Relaxed structures: I41/amd ZrSiO4(100) on Pm-3m Na3OCl(110)

2 cells of ZrSiO4(100) on 3 of Na3OCl(110), with [001] along [1-10]; the film is strained by +4.7% and +0.7% in the plane and −1.6% along its normal. The learned potential PET-MAD placed the film on the substrate, for up to three pairs of terminations. DFT then relaxed up to 6 Å on each side of the interface, with the rest of the substrate held and the rest of the film rigid, and the same atoms of each slab alone.

The interface (18 Cl, 54 Na, 114 O, 24 Si and 24 Zr atoms), relaxed in r2SCAN+rVV10:
234
Lattice="0 6.2688 0 -13.2981 0 0 0 0 51.2" pbc="T T F"
Na -11.078 1.95 6.56
Na -6.645 1.95 6.56
Na -2.212 1.95 6.56
Na -13.293 5.986 7.406
Na -8.861 5.986 7.406
Na -4.428 5.986 7.406
O -11.078 0.061 7.576
O -6.646 0.061 7.576
O -2.213 0.061 7.576
Cl -13.295 3.15 7.601
Cl -8.862 3.15 7.601
Cl -4.429 3.15 7.601
Na -11.078 4.523 8.926
Na -6.646 4.523 8.926
Na -2.213 4.523 8.926
Na -11.084 1.29 9.41
Na -6.651 1.29 9.41
Na -2.218 1.29 9.41
O -11.08 3.116 10.685
O -6.647 3.116 10.685
O -2.215 3.116 10.685
Na -13.295 3.158 10.69
Na -8.863 3.158 10.69
Na -4.43 3.158 10.69
Cl -8.868 6.247 10.783
Cl -4.435 6.247 10.783
Cl -0.003 6.247 10.783
Na -11.082 1.567 12.282
Na -6.649 1.567 12.282
Na -2.216 1.567 12.282
Na -11.082 4.702 12.282
Na -6.649 4.702 12.282
Na -2.216 4.702 12.282
O -11.082 0 13.849
Na -8.865 0 13.849
O -6.649 0 13.849
Na -4.433 0 13.849
O -2.216 0 13.849
Na 0 0 13.849
Cl -8.865 3.134 13.849
Cl -4.433 3.134 13.849
Cl 0 3.134 13.849
Na -11.082 1.567 15.417
Na -6.649 1.567 15.417
Na -2.216 1.567 15.417
Na -11.082 4.702 15.417
Na -6.649 4.702 15.417
Na -2.216 4.702 15.417
Cl -8.865 0 16.984
Cl -4.433 0 16.984
Cl 0 0 16.984
O -11.082 3.134 16.984
Na -8.865 3.134 16.984
O -6.649 3.134 16.984
Na -4.433 3.134 16.984
O -2.216 3.134 16.984
Na 0 3.134 16.984
Na -11.082 1.567 18.551
Na -6.649 1.567 18.551
Na -2.216 1.567 18.551
Na -11.082 4.702 18.551
Na -6.649 4.702 18.551
Na -2.216 4.702 18.551
Na -13.293 0.047 20.147
Na -8.859 0.018 20.145
Na -4.421 0.039 20.144
Cl -4.406 3.091 20.145
Cl -0.01 3.084 20.138
O -2.207 6.229 20.147
O -11.08 6.251 20.135
O -6.636 6.255 20.126
Cl -8.849 3.114 20.185
Na -2.191 4.384 21.443
Na -11.14 4.525 21.58
Na -6.583 4.547 21.585
Na -11.105 1.424 21.892
Na -6.601 1.449 21.861
Na -2.19 1.389 21.903
Cl -8.827 0.039 22.962
Cl -13.239 6.235 23.006
Cl -4.478 6.26 22.985
Na -8.842 2.815 23.304
O -2.2 3.128 23.433
O -11.046 3.164 23.441
O -6.641 3.177 23.437
Na -13.269 2.909 23.54
Na -4.425 2.874 23.505
Na -2.231 5.245 24.032
Na -10.76 5.136 24.419
Na -6.844 5.155 24.431
O -8.758 5.064 26.078
O -12.032 5.924 26.134
O -5.482 5.918 26.13
O -2.101 5.084 26.155
O -13.28 3.568 27.138
O -4.23 3.567 27.139
Si -8.756 0.008 27.165
Si -2.103 0.033 27.215
O -7.551 1.148 27.154
O -9.956 1.154 27.151
O -3.322 1.152 27.161
O -0.89 1.158 27.161
Zr -2.107 3.255 27.221
O -10.859 3.59 27.203
O -6.651 3.588 27.207
Si -12.081 4.708 27.205
Si -5.429 4.705 27.205
Zr -12.07 1.469 27.264
Zr -5.439 1.46 27.269
Zr -8.754 3.245 27.278
O -8.756 5.227 28.467
O -2.104 5.242 28.506
O -12.106 5.766 28.498
O -5.399 5.766 28.497
O -12.073 2.011 29.275
O -5.432 2.009 29.277
O -8.752 2.71 29.279
O -2.105 2.709 29.262
Zr -12.085 0.017 30.501
Zr -5.421 0.016 30.502
O -9.983 0.488 30.488
O -7.522 0.485 30.486
O -3.336 0.495 30.495
O -0.872 0.493 30.493
Si -8.751 1.571 30.483
Si -2.103 1.577 30.473
Si -12.075 3.149 30.481
Si -5.431 3.149 30.482
O -10.843 4.231 30.49
O -6.661 4.233 30.487
O -4.199 4.229 30.495
O -0.007 4.231 30.493
Zr -8.752 4.714 30.492
Zr -2.102 4.7 30.495
O -12.081 2.039 31.692
O -5.432 2.039 31.692
O -8.747 2.681 31.692
O -2.098 2.681 31.692
O -8.752 5.172 32.532
O -2.103 5.172 32.532
O -12.078 5.817 32.532
O -5.429 5.817 32.532
Si -8.751 0.022 33.737
Si -2.102 0.022 33.737
O -9.974 1.115 33.738
O -7.526 1.117 33.739
O -3.325 1.115 33.738
O -0.876 1.117 33.739
Zr -12.076 1.566 33.738
Zr -5.427 1.566 33.738
Zr -8.755 3.152 33.738
Zr -2.106 3.152 33.738
O -10.855 3.607 33.736
O -6.655 3.602 33.74
O -4.206 3.607 33.736
O -0.006 3.602 33.74
Si -12.079 4.697 33.737
Si -5.43 4.697 33.737
O -8.757 5.173 34.943
O -2.108 5.173 34.943
O -12.071 5.816 34.942
O -5.422 5.816 34.942
O -12.077 2.038 35.783
O -5.428 2.038 35.783
O -8.754 2.682 35.783
O -2.105 2.682 35.783
Zr -12.079 0.017 36.989
Zr -5.43 0.017 36.989
O -9.979 0.468 36.991
O -7.531 0.472 36.987
O -3.33 0.468 36.991
O -0.882 0.472 36.987
Si -8.754 1.563 36.988
Si -2.105 1.563 36.988
Si -12.075 3.157 36.988
Si -5.426 3.157 36.988
O -6.65 4.249 36.988
O -0.001 4.249 36.988
O -10.85 4.251 36.99
O -4.201 4.251 36.99
Zr -8.752 4.7 36.989
Zr -2.103 4.7 36.989
O -12.081 2.039 38.194
O -5.432 2.039 38.194
O -8.747 2.681 38.193
O -2.098 2.681 38.193
O -8.752 5.172 39.034
O -2.103 5.172 39.034
O -12.078 5.817 39.034
O -5.429 5.817 39.034
Si -8.753 0.009 40.246
Si -2.104 0.009 40.246
O -9.981 1.099 40.239
O -7.526 1.099 40.24
O -3.331 1.099 40.239
O -0.876 1.099 40.24
Zr -12.077 1.584 40.237
Zr -5.428 1.584 40.237
Zr -8.754 3.134 40.235
Zr -2.104 3.134 40.235
O -10.851 3.62 40.238
O -6.657 3.622 40.241
O -4.202 3.62 40.238
O -0.008 3.622 40.241
Si -12.078 4.71 40.245
Si -5.429 4.71 40.245
O -8.756 5.131 41.445
O -2.107 5.131 41.445
O -12.077 5.856 41.444
O -5.428 5.856 41.444
O -12.076 2.104 42.253
O -5.427 2.104 42.253
O -8.756 2.616 42.255
O -2.107 2.616 42.255
Zr -12.078 0.154 43.444
Zr -5.429 0.154 43.444
Zr -8.753 4.556 43.443
Zr -2.104 4.556 43.443
O -9.96 0.433 43.611
O -7.549 0.43 43.608
O -3.311 0.433 43.611
O -0.9 0.43 43.608
Si -8.753 1.575 43.591
Si -2.104 1.575 43.591
Si -12.078 3.141 43.593
Si -5.429 3.141 43.593
O -13.283 4.287 43.613
O -10.872 4.286 43.612
O -6.633 4.287 43.613
O -4.223 4.286 43.612
O -12.081 1.895 44.622
O -5.432 1.895 44.622
O -8.752 2.821 44.622
O -2.103 2.821 44.622

The strained slab of I41/amd ZrSiO4(100) alone (96 O, 24 Si and 24 Zr atoms), relaxed in r2SCAN+rVV10:
144
Lattice="0 6.2688 0 -13.2981 0 0 0 0 32" pbc="T T F"
O -8.747 5.017 6.748
O -2.098 5.017 6.748
O -12.071 5.95 6.749
O -5.421 5.95 6.748
O -9.951 1.14 7.761
O -7.541 1.139 7.761
O -3.302 1.14 7.761
O -0.892 1.139 7.761
O -13.276 3.559 7.762
O -10.867 3.558 7.762
O -6.627 3.559 7.762
O -4.218 3.558 7.761
Si -12.071 4.699 7.781
Si -5.422 4.699 7.781
Si -8.746 6.267 7.78
Si -2.097 6.267 7.78
Zr -12.071 1.416 7.917
Zr -5.422 1.416 7.917
Zr -8.747 3.281 7.917
Zr -2.098 3.281 7.917
O -8.747 5.229 9.113
O -2.098 5.229 9.113
O -12.07 5.738 9.113
O -5.421 5.738 9.113
O -12.071 1.987 9.92
O -5.422 1.987 9.92
O -8.746 2.711 9.919
O -2.097 2.711 9.92
O -9.976 0.479 11.125
O -7.516 0.477 11.123
O -3.327 0.479 11.125
O -0.867 0.477 11.123
Si -8.745 1.565 11.117
Si -2.096 1.565 11.117
Si -12.071 3.134 11.118
Si -5.422 3.134 11.118
O -10.84 4.22 11.125
O -6.651 4.222 11.122
O -4.191 4.22 11.125
O -0.002 4.222 11.122
Zr -8.745 4.704 11.131
Zr -2.096 4.704 11.131
Zr -12.071 6.263 11.131
Zr -5.422 6.263 11.131
O -12.075 2.028 12.33
O -5.426 2.028 12.33
O -8.74 2.671 12.33
O -2.091 2.671 12.33
O -8.746 5.162 13.17
O -2.097 5.162 13.17
O -12.072 5.806 13.17
O -5.423 5.806 13.17
Si -8.744 0.012 14.375
Si -2.095 0.012 14.375
O -9.968 1.104 14.376
O -7.519 1.106 14.377
O -3.318 1.104 14.376
O -0.87 1.106 14.377
Zr -12.07 1.556 14.376
Zr -5.421 1.556 14.376
Zr -8.748 3.141 14.376
Zr -2.099 3.141 14.376
O -10.849 3.596 14.374
O -6.648 3.592 14.378
O -4.2 3.596 14.374
O 0.001 3.592 14.378
Si -12.072 4.687 14.375
Si -5.423 4.687 14.375
O -8.75 5.163 15.581
O -2.101 5.163 15.581
O -12.065 5.805 15.58
O -5.416 5.805 15.58
O -12.07 2.028 16.421
O -5.421 2.028 16.421
O -8.747 2.672 16.421
O -2.098 2.672 16.421
Zr -12.073 0.007 17.627
Zr -5.423 0.007 17.627
O -9.973 0.458 17.629
O -7.524 0.462 17.625
O -3.324 0.458 17.629
O -0.875 0.462 17.625
Si -8.748 1.553 17.626
Si -2.098 1.553 17.626
Si -12.069 3.147 17.626
Si -5.42 3.147 17.626
O -13.292 4.239 17.626
O -10.844 4.241 17.628
O -6.643 4.239 17.626
O -4.194 4.241 17.628
Zr -8.745 4.69 17.627
Zr -2.096 4.69 17.627
O -12.075 2.028 18.832
O -5.426 2.028 18.832
O -8.74 2.671 18.831
O -2.091 2.671 18.831
O -8.746 5.162 19.672
O -2.097 5.162 19.672
O -12.072 5.806 19.672
O -5.423 5.806 19.672
O -9.974 1.088 20.877
O -7.519 1.089 20.878
O -3.325 1.088 20.877
O -0.87 1.089 20.878
Zr -12.071 1.574 20.875
Zr -5.421 1.574 20.875
Zr -8.747 3.124 20.873
Zr -2.098 3.124 20.873
O -10.844 3.61 20.876
O -6.651 3.611 20.879
O -4.195 3.61 20.876
O -0.001 3.611 20.879
Si -12.071 4.7 20.883
Si -5.422 4.7 20.883
Si -8.746 6.268 20.884
Si -2.097 6.268 20.884
O -8.749 5.121 22.083
O -2.1 5.121 22.083
O -12.07 5.845 22.082
O -5.421 5.845 22.082
O -12.069 2.094 22.892
O -5.42 2.094 22.892
O -8.75 2.605 22.893
O -2.101 2.605 22.893
Zr -12.072 0.144 24.082
Zr -5.423 0.144 24.082
Zr -8.747 4.546 24.081
Zr -2.098 4.546 24.081
O -9.953 0.423 24.249
O -7.542 0.42 24.246
O -3.304 0.423 24.249
O -0.893 0.42 24.246
Si -8.747 1.564 24.23
Si -2.098 1.564 24.23
Si -12.072 3.131 24.231
Si -5.423 3.131 24.231
O -13.276 4.277 24.251
O -10.866 4.275 24.25
O -6.627 4.277 24.251
O -4.217 4.275 24.25
O -12.074 1.884 25.26
O -5.425 1.884 25.26
O -8.745 2.81 25.26
O -2.096 2.81 25.26
